Relaxed structures from a DFT study of Rh on Ir's site at the top of the slip by 1/6[11-2] on (111) in Ir (Fm-3m)

They can include metastable forms and reference structures, such as a clean host or a free molecule. Learned potentials proposed many of the starting structures, and made any amorphous part.

A guest at one site (Ir119Rh), relaxed in r2SCAN with the slip held:
120
Lattice="8.1569 -4.7094 0 0 9.4187 0 -0.571 1.2401 22.2693" pbc="T T T"
Ir 5.438 -1.57 1.076
Ir 1.359 0.785 1.075
Ir 4.079 0.785 1.076
Ir 6.797 0.785 1.076
Ir 0 3.139 1.075
Ir 2.719 3.14 1.076
Ir 5.438 3.139 1.075
Ir 1.359 5.495 1.076
Ir 4.079 5.494 1.076
Ir 6.798 5.494 1.076
Ir 0 7.849 1.076
Ir 2.719 7.849 1.075
Ir 4.078 -0.785 3.295
Ir 6.796 -0.784 3.298
Ir 0 1.57 3.295
Ir 2.719 1.57 3.296
Ir 5.438 1.57 3.295
Ir 1.359 3.924 3.295
Ir 4.079 3.924 3.295
Ir 6.799 3.925 3.299
Ir 0 6.279 3.296
Ir 2.719 6.278 3.298
Ir 5.438 6.279 3.295
Ir 1.36 8.634 3.295
Ir 6.798 -2.355 5.518
Ir 2.719 0 5.518
Ir 5.437 0.001 5.519
Ir 1.36 2.355 5.518
Ir 4.078 2.355 5.518
Ir 6.797 2.354 5.518
Ir 0.001 4.709 5.518
Ir 2.719 4.708 5.519
Ir 5.437 4.709 5.518
Ir 1.359 7.064 5.518
Ir 4.079 7.065 5.518
Ir 0.001 9.419 5.518
Ir 5.438 -1.569 7.734
Ir 1.357 0.784 7.727
Ir 4.078 0.785 7.734
Ir 6.797 0.785 7.734
Ir 0.005 3.137 7.739
Ir 2.718 3.139 7.734
Ir 5.433 3.137 7.738
Ir 1.36 5.494 7.734
Ir 4.079 5.495 7.734
Ir 6.799 5.493 7.735
Ir 0 7.85 7.735
Ir 2.72 7.854 7.739
Ir 4.079 -0.79 9.939
Ir 6.797 -0.784 9.939
Ir 0 1.57 9.936
Rh 2.725 1.573 9.949
Ir 5.438 1.567 9.939
Ir 1.356 3.927 9.939
Ir 4.077 3.926 9.939
Ir 6.796 3.924 9.939
Ir 0.001 6.278 9.938
Ir 2.719 6.278 9.938
Ir 5.438 6.281 9.938
Ir 1.36 8.634 9.937
Ir 4.868 -1.9 12.262
Ir 7.588 -1.9 12.258
Ir 0.794 0.458 12.253
Ir 3.509 0.452 12.268
Ir 6.225 0.456 12.26
Ir 2.146 2.813 12.268
Ir 4.861 2.806 12.254
Ir 7.585 2.81 12.26
Ir 0.788 5.165 12.262
Ir 3.507 5.163 12.26
Ir 6.227 5.164 12.261
Ir 2.149 7.521 12.259
Ir 7.586 -3.47 14.464
Ir 3.508 -1.114 14.465
Ir 6.227 -1.115 14.465
Ir 2.148 1.24 14.463
Ir 4.867 1.241 14.466
Ir 7.585 1.24 14.465
Ir 0.789 3.595 14.466
Ir 3.508 3.595 14.466
Ir 6.226 3.595 14.464
Ir 4.867 5.949 14.465
Ir 2.148 5.951 14.465
Ir 0.788 8.305 14.464
Ir 6.227 -2.685 16.682
Ir 2.148 -0.33 16.682
Ir 4.867 -0.33 16.683
Ir 7.586 -0.33 16.681
Ir 0.788 2.025 16.683
Ir 3.507 2.025 16.683
Ir 6.226 2.025 16.682
Ir 2.148 4.38 16.683
Ir 4.867 4.38 16.682
Ir 7.586 4.38 16.682
Ir 0.788 6.735 16.682
Ir 3.507 6.735 16.682
Ir 4.867 -1.9 18.904
Ir 7.586 -1.899 18.904
Ir 0.788 0.455 18.904
Ir 3.507 0.455 18.904
Ir 6.226 0.455 18.906
Ir 2.148 2.81 18.905
Ir 4.867 2.81 18.904
Ir 7.586 2.81 18.904
Ir 0.788 5.165 18.904
Ir 3.508 5.164 18.905
Ir 6.226 5.165 18.905
Ir 2.148 7.519 18.905
Ir 7.586 -3.469 21.125
Ir 3.508 -1.115 21.125
Ir 6.226 -1.115 21.125
Ir 2.148 1.24 21.124
Ir 4.867 1.24 21.125
Ir 7.586 1.24 21.125
Ir 0.789 3.595 21.124
Ir 3.507 3.595 21.124
Ir 6.226 3.595 21.125
Ir 2.148 5.949 21.125
Ir 4.867 5.95 21.125
Ir 0.788 8.304 21.125

A guest at one site (Ir119Rh), relaxed in r2SCAN with the slip held:
120
Lattice="8.1569 -4.7094 0 0 9.4187 0 -0.571 1.2401 22.2693" pbc="T T T"
Ir 5.437 -1.569 1.078
Ir 1.359 0.785 1.076
Ir 4.079 0.785 1.075
Ir 6.797 0.785 1.076
Ir 0 3.14 1.075
Ir 2.719 3.14 1.076
Ir 5.439 3.14 1.078
Ir 1.359 5.493 1.078
Ir 4.078 5.494 1.076
Ir 6.797 5.494 1.076
Ir 0 7.849 1.076
Ir 2.719 7.849 1.075
Ir 4.077 -0.784 3.298
Ir 6.798 -0.785 3.296
Ir 0 1.57 3.295
Ir 2.719 1.57 3.296
Ir 5.438 1.57 3.296
Ir 1.36 3.923 3.298
Ir 4.078 3.924 3.296
Ir 6.799 3.925 3.299
Ir 0 6.28 3.296
Ir 2.719 6.279 3.296
Ir 5.438 6.279 3.296
Ir 1.36 8.634 3.295
Ir 6.802 -2.357 5.52
Ir 2.72 -0.001 5.515
Ir 5.437 -0.001 5.518
Ir 1.359 2.356 5.515
Ir 4.074 2.352 5.521
Ir 6.797 2.355 5.518
Ir 0.001 4.71 5.518
Ir 2.718 4.709 5.518
Ir 5.438 4.709 5.518
Ir 1.36 7.069 5.52
Ir 4.079 7.065 5.518
Ir -0.002 9.418 5.515
Ir 5.438 -1.57 7.735
Rh 1.356 0.783 7.729
Ir 4.08 0.786 7.734
Ir 6.797 0.784 7.734
Ir 0.001 3.14 7.734
Ir 2.72 3.141 7.734
Ir 5.438 3.14 7.735
Ir 1.359 5.495 7.735
Ir 4.078 5.495 7.733
Ir 6.795 5.495 7.734
Ir -0.001 7.847 7.734
Ir 2.72 7.849 7.734
Ir 4.075 -0.782 9.935
Ir 6.798 -0.786 9.938
Ir 0.003 1.571 9.939
Ir 2.713 1.567 9.939
Ir 5.437 1.571 9.939
Ir 1.36 3.92 9.935
Ir 4.079 3.924 9.939
Ir 6.802 3.927 9.934
Ir -0.001 6.279 9.939
Ir 2.718 6.279 9.938
Ir 5.437 6.279 9.938
Ir 1.363 8.636 9.939
Ir 4.867 -1.899 12.26
Ir 7.586 -1.902 12.258
Ir 0.79 0.456 12.26
Ir 3.508 0.455 12.262
Ir 6.226 0.455 12.261
Ir 2.148 2.81 12.262
Ir 4.867 2.81 12.261
Ir 7.586 2.81 12.26
Ir 0.789 5.164 12.26
Ir 3.507 5.164 12.261
Ir 6.227 5.164 12.26
Ir 2.146 7.52 12.258
Ir 7.586 -3.469 14.466
Ir 3.507 -1.115 14.464
Ir 6.226 -1.115 14.465
Ir 2.148 1.24 14.467
Ir 4.867 1.24 14.466
Ir 7.586 1.24 14.465
Ir 0.788 3.594 14.464
Ir 3.508 3.595 14.466
Ir 6.226 3.595 14.466
Ir 2.148 5.95 14.465
Ir 4.867 5.95 14.465
Ir 0.788 8.304 14.466
Ir 6.226 -2.684 16.682
Ir 2.148 -0.33 16.683
Ir 4.867 -0.33 16.683
Ir 7.586 -0.33 16.682
Ir 0.789 2.025 16.684
Ir 3.508 2.025 16.683
Ir 6.227 2.025 16.683
Ir 2.148 4.379 16.683
Ir 4.867 4.38 16.683
Ir 7.586 4.38 16.683
Ir 0.789 6.734 16.683
Ir 3.507 6.735 16.682
Ir 4.867 -1.9 18.905
Ir 7.586 -1.899 18.904
Ir 0.788 0.455 18.905
Ir 3.507 0.455 18.905
Ir 6.226 0.455 18.905
Ir 2.148 2.81 18.904
Ir 4.867 2.81 18.905
Ir 7.586 2.81 18.905
Ir 0.788 5.165 18.905
Ir 3.507 5.165 18.905
Ir 6.226 5.165 18.905
Ir 2.148 7.519 18.905
Ir 7.586 -3.469 21.125
Ir 3.507 -1.115 21.126
Ir 6.227 -1.115 21.124
Ir 2.148 1.24 21.125
Ir 4.867 1.24 21.126
Ir 7.586 1.24 21.125
Ir 0.788 3.595 21.125
Ir 3.507 3.595 21.124
Ir 6.226 3.595 21.125
Ir 2.148 5.95 21.126
Ir 4.867 5.949 21.125
Ir 0.788 8.305 21.124

A guest at one site (Ir119Rh), relaxed in r2SCAN with the slip held:
120
Lattice="8.1569 -4.7094 0 0 9.4187 0 -0.571 1.2401 22.2693" pbc="T T T"
Ir 5.438 -1.57 1.076
Ir 1.36 0.785 1.076
Ir 4.077 0.786 1.078
Ir 6.798 0.785 1.076
Ir 0 3.139 1.076
Ir 2.719 3.14 1.076
Ir 5.437 3.139 1.076
Ir 1.36 5.493 1.078
Ir 4.078 5.494 1.076
Ir 6.799 5.495 1.078
Ir 0 7.849 1.076
Ir 2.719 7.85 1.076
Ir 4.079 -0.784 3.296
Ir 6.801 -0.787 3.299
Ir -0.001 1.569 3.294
Ir 2.72 1.569 3.293
Ir 5.437 1.569 3.296
Ir 1.36 3.926 3.293
Ir 4.075 3.922 3.299
Ir 6.797 3.925 3.296
Ir 0.001 6.279 3.296
Ir 2.718 6.279 3.296
Ir 5.438 6.278 3.296
Ir 1.359 8.638 3.299
Ir 6.796 -2.355 5.517
Ir 2.719 -0.001 5.517
Ir 5.438 0 5.517
Rh 1.36 2.355 5.517
Ir 4.079 2.355 5.517
Ir 6.797 2.355 5.517
Ir -0.001 4.71 5.517
Ir 2.719 4.71 5.517
Ir 5.438 4.709 5.517
Ir 1.36 7.064 5.517
Ir 4.079 7.064 5.517
Ir 0 9.418 5.517
Ir 5.439 -1.569 7.733
Ir 1.359 0.784 7.735
Ir 4.074 0.787 7.73
Ir 6.797 0.784 7.733
Ir -0.001 3.14 7.735
Ir 2.721 3.141 7.735
Ir 5.437 3.14 7.733
Ir 1.359 5.49 7.73
Ir 4.079 5.493 7.733
Ir 6.801 5.496 7.73
Ir 0.001 7.849 7.733
Ir 2.718 7.848 7.733
Ir 4.079 -0.785 9.938
Ir 6.8 -0.785 9.936
Ir 0 1.569 9.938
Ir 2.719 1.569 9.939
Ir 5.438 1.57 9.938
Ir 1.359 3.924 9.939
Ir 4.076 3.923 9.935
Ir 6.797 3.925 9.938
Ir 0 6.279 9.938
Ir 2.719 6.279 9.938
Ir 5.438 6.279 9.938
Ir 1.36 8.636 9.935
Ir 4.867 -1.9 12.261
Ir 7.586 -1.9 12.262
Ir 0.788 0.455 12.262
Ir 3.507 0.455 12.261
Ir 6.227 0.455 12.259
Ir 2.148 2.81 12.262
Ir 4.867 2.81 12.26
Ir 7.586 2.81 12.261
Ir 0.789 5.164 12.261
Ir 3.508 5.165 12.26
Ir 6.227 5.165 12.261
Ir 2.148 7.52 12.26
Ir 7.586 -3.469 14.466
Ir 3.507 -1.114 14.466
Ir 6.226 -1.115 14.466
Ir 2.148 1.24 14.466
Ir 4.867 1.24 14.467
Ir 7.586 1.24 14.465
Ir 0.788 3.595 14.467
Ir 3.508 3.595 14.466
Ir 6.226 3.595 14.466
Ir 2.148 5.949 14.466
Ir 4.867 5.95 14.466
Ir 0.789 8.304 14.466
Ir 6.226 -2.684 16.683
Ir 2.148 -0.33 16.683
Ir 4.867 -0.33 16.683
Ir 7.586 -0.33 16.682
Ir 0.788 2.025 16.683
Ir 3.507 2.025 16.683
Ir 6.226 2.025 16.684
Ir 2.148 4.38 16.683
Ir 4.867 4.38 16.683
Ir 7.586 4.38 16.683
Ir 0.788 6.734 16.683
Ir 3.507 6.734 16.683
Ir 4.867 -1.899 18.906
Ir 7.586 -1.899 18.905
Ir 0.788 0.456 18.904
Ir 3.507 0.455 18.906
Ir 6.227 0.455 18.904
Ir 2.148 2.81 18.905
Ir 4.867 2.81 18.906
Ir 7.586 2.81 18.906
Ir 0.788 5.164 18.905
Ir 3.507 5.164 18.905
Ir 6.226 5.165 18.906
Ir 2.148 7.519 18.906
Ir 7.586 -3.47 21.125
Ir 3.508 -1.115 21.125
Ir 6.226 -1.114 21.125
Ir 2.148 1.24 21.125
Ir 4.866 1.241 21.127
Ir 7.586 1.24 21.125
Ir 0.788 3.595 21.125
Ir 3.508 3.595 21.125
Ir 6.226 3.595 21.125
Ir 2.148 5.95 21.125
Ir 4.868 5.95 21.127
Ir 0.788 8.303 21.127

A guest at one site (Ir119Rh), relaxed in r2SCAN with the slip held:
120
Lattice="8.1569 -4.7094 0 0 9.4187 0 -0.571 1.2401 22.2693" pbc="T T T"
Ir 5.439 -1.569 1.076
Ir 1.359 0.784 1.074
Ir 4.079 0.785 1.074
Ir 6.797 0.784 1.076
Ir 0.004 3.137 1.079
Ir 2.719 3.14 1.074
Ir 5.434 3.137 1.079
Ir 1.36 5.495 1.076
Ir 4.078 5.494 1.076
Ir 6.798 5.494 1.076
Ir -0.001 7.85 1.076
Ir 2.719 7.853 1.079
Ir 4.079 -0.786 3.295
Ir 6.797 -0.785 3.295
Ir -0.001 1.57 3.295
Rh 2.719 1.57 3.296
Ir 5.439 1.57 3.295
Ir 1.359 3.926 3.295
Ir 4.079 3.925 3.295
Ir 6.797 3.925 3.295
Ir 0 6.279 3.295
Ir 2.719 6.279 3.295
Ir 5.438 6.279 3.295
Ir 1.359 8.633 3.295
Ir 6.798 -2.354 5.516
Ir 2.719 -0.001 5.519
Ir 5.434 0.002 5.513
Ir 1.358 2.355 5.519
Ir 4.079 2.355 5.519
Ir 6.797 2.356 5.516
Ir -0.001 4.709 5.516
Ir 2.719 4.705 5.513
Ir 5.439 4.709 5.517
Ir 1.36 7.064 5.516
Ir 4.078 7.064 5.516
Ir 0.004 9.421 5.513
Ir 5.437 -1.57 7.733
Ir 1.36 0.785 7.733
Ir 4.078 0.785 7.733
Ir 6.797 0.785 7.733
Ir 0.001 3.139 7.731
Ir 2.719 3.139 7.733
Ir 5.437 3.139 7.731
Ir 1.359 5.494 7.733
Ir 4.078 5.494 7.733
Ir 6.798 5.495 7.733
Ir 0.001 7.849 7.733
Ir 2.719 7.85 7.731
Ir 4.079 -0.785 9.938
Ir 6.797 -0.786 9.936
Ir 0 1.57 9.938
Ir 2.719 1.57 9.938
Ir 5.438 1.57 9.938
Ir 1.36 3.925 9.938
Ir 4.078 3.924 9.938
Ir 6.798 3.925 9.936
Ir 0 6.279 9.938
Ir 2.718 6.28 9.936
Ir 5.438 6.279 9.938
Ir 1.36 8.634 9.938
Ir 4.867 -1.9 12.261
Ir 7.586 -1.899 12.261
Ir 0.789 0.455 12.261
Ir 3.508 0.455 12.261
Ir 6.226 0.456 12.262
Ir 2.148 2.81 12.262
Ir 4.867 2.81 12.261
Ir 7.586 2.81 12.261
Ir 0.788 5.165 12.261
Ir 3.508 5.165 12.262
Ir 6.226 5.164 12.261
Ir 2.148 7.519 12.261
Ir 7.586 -3.469 14.466
Ir 3.508 -1.115 14.466
Ir 6.226 -1.115 14.466
Ir 2.148 1.24 14.466
Ir 4.867 1.24 14.467
Ir 7.586 1.24 14.467
Ir 0.789 3.595 14.466
Ir 3.507 3.595 14.466
Ir 6.226 3.595 14.467
Ir 2.148 5.949 14.466
Ir 4.867 5.95 14.467
Ir 0.788 8.304 14.466
Ir 6.226 -2.684 16.684
Ir 2.148 -0.329 16.683
Ir 4.867 -0.33 16.684
Ir 7.586 -0.33 16.683
Ir 0.788 2.025 16.683
Ir 3.508 2.025 16.683
Ir 6.226 2.025 16.684
Ir 2.148 4.38 16.683
Ir 4.867 4.38 16.683
Ir 7.586 4.38 16.684
Ir 0.789 6.734 16.684
Ir 3.507 6.734 16.684
Ir 4.867 -1.9 18.905
Ir 7.586 -1.899 18.905
Ir 0.789 0.455 18.905
Ir 3.507 0.455 18.905
Ir 6.225 0.456 18.907
Ir 2.148 2.81 18.906
Ir 4.867 2.81 18.905
Ir 7.586 2.81 18.905
Ir 0.788 5.165 18.905
Ir 3.508 5.165 18.905
Ir 6.227 5.165 18.907
Ir 2.148 7.518 18.907
Ir 7.587 -3.469 21.127
Ir 3.508 -1.114 21.126
Ir 6.227 -1.115 21.126
Ir 2.148 1.24 21.125
Ir 4.866 1.241 21.127
Ir 7.586 1.24 21.125
Ir 0.789 3.595 21.125
Ir 3.507 3.595 21.125
Ir 6.226 3.595 21.126
Ir 2.148 5.948 21.127
Ir 4.867 5.949 21.126
Ir 0.788 8.305 21.126

A guest at one site (Ir119Rh), relaxed in r2SCAN with the slip held:
120
Lattice="8.1569 -4.7094 0 0 9.4187 0 -0.571 1.2401 22.2693" pbc="T T T"
Ir 5.438 -1.57 1.076
Rh 1.359 0.785 1.075
Ir 4.08 0.785 1.075
Ir 6.797 0.785 1.075
Ir -0.001 3.141 1.076
Ir 2.719 3.14 1.075
Ir 5.438 3.14 1.075
Ir 1.359 5.494 1.076
Ir 4.078 5.494 1.075
Ir 6.796 5.494 1.076
Ir -0.001 7.848 1.075
Ir 2.72 7.848 1.076
Ir 4.074 -0.783 3.291
Ir 6.797 -0.786 3.295
Ir -0.001 1.57 3.297
Ir 2.72 1.57 3.297
Ir 5.438 1.57 3.294
Ir 1.359 3.92 3.291
Ir 4.079 3.924 3.295
Ir 6.801 3.927 3.291
Ir 0.001 6.279 3.295
Ir 2.718 6.279 3.294
Ir 5.438 6.28 3.294
Ir 1.359 8.633 3.297
Ir 6.798 -2.356 5.514
Ir 2.719 0 5.517
Ir 5.438 0 5.516
Ir 1.36 2.355 5.517
Ir 4.077 2.354 5.514
Ir 6.798 2.355 5.516
Ir 0 4.709 5.516
Ir 2.719 4.709 5.516
Ir 5.438 4.71 5.516
Ir 1.359 7.066 5.514
Ir 4.078 7.064 5.516
Ir 0 9.419 5.517
Ir 5.439 -1.57 7.732
Ir 1.36 0.785 7.733
Ir 4.079 0.785 7.734
Ir 6.797 0.785 7.733
Ir 0 3.14 7.733
Ir 2.719 3.14 7.734
Ir 5.437 3.139 7.732
Ir 1.36 5.495 7.732
Ir 4.078 5.494 7.733
Ir 6.797 5.494 7.734
Ir 0 7.849 7.734
Ir 2.719 7.849 7.734
Ir 4.078 -0.785 9.939
Ir 6.797 -0.785 9.937
Ir 0 1.57 9.939
Ir 2.719 1.57 9.938
Ir 5.438 1.57 9.938
Ir 1.36 3.924 9.939
Ir 4.078 3.925 9.938
Ir 6.798 3.925 9.939
Ir 0 6.279 9.938
Ir 2.719 6.279 9.938
Ir 5.438 6.279 9.938
Ir 1.359 8.634 9.938
Ir 4.867 -1.899 12.262
Ir 7.586 -1.9 12.261
Ir 0.788 0.455 12.261
Ir 3.507 0.455 12.262
Ir 6.227 0.455 12.262
Ir 2.148 2.81 12.261
Ir 4.867 2.81 12.262
Ir 7.586 2.81 12.262
Ir 0.788 5.164 12.262
Ir 3.508 5.165 12.262
Ir 6.226 5.165 12.262
Ir 2.148 7.519 12.262
Ir 7.586 -3.469 14.467
Ir 3.507 -1.115 14.467
Ir 6.227 -1.115 14.466
Ir 2.148 1.24 14.466
Ir 4.867 1.24 14.467
Ir 7.586 1.24 14.467
Ir 0.789 3.595 14.467
Ir 3.507 3.595 14.466
Ir 6.226 3.595 14.467
Ir 2.148 5.95 14.467
Ir 4.867 5.949 14.467
Ir 0.789 8.305 14.466
Ir 6.226 -2.684 16.683
Ir 2.148 -0.33 16.683
Ir 4.866 -0.329 16.685
Ir 7.586 -0.33 16.683
Ir 0.789 2.025 16.684
Ir 3.508 2.025 16.683
Ir 6.226 2.025 16.684
Ir 2.148 4.38 16.683
Ir 4.868 4.38 16.686
Ir 7.586 4.379 16.683
Ir 0.788 6.733 16.685
Ir 3.507 6.734 16.684
Ir 4.867 -1.9 18.906
Ir 7.586 -1.899 18.905
Ir 0.789 0.455 18.905
Ir 3.506 0.456 18.908
Ir 6.227 0.455 18.906
Ir 2.148 2.81 18.905
Ir 4.866 2.81 18.906
Ir 7.586 2.81 18.906
Ir 0.788 5.163 18.908
Ir 3.507 5.164 18.906
Ir 6.228 5.165 18.908
Ir 2.148 7.52 18.906
Ir 7.585 -3.47 21.123
Ir 3.508 -1.114 21.125
Ir 6.231 -1.117 21.129
Ir 2.149 1.24 21.123
Ir 4.867 1.239 21.125
Ir 7.587 1.24 21.125
Ir 0.789 3.596 21.123
Ir 3.503 3.593 21.129
Ir 6.226 3.595 21.125
Ir 2.147 5.95 21.125
Ir 4.867 5.949 21.125
Ir 0.788 8.309 21.129
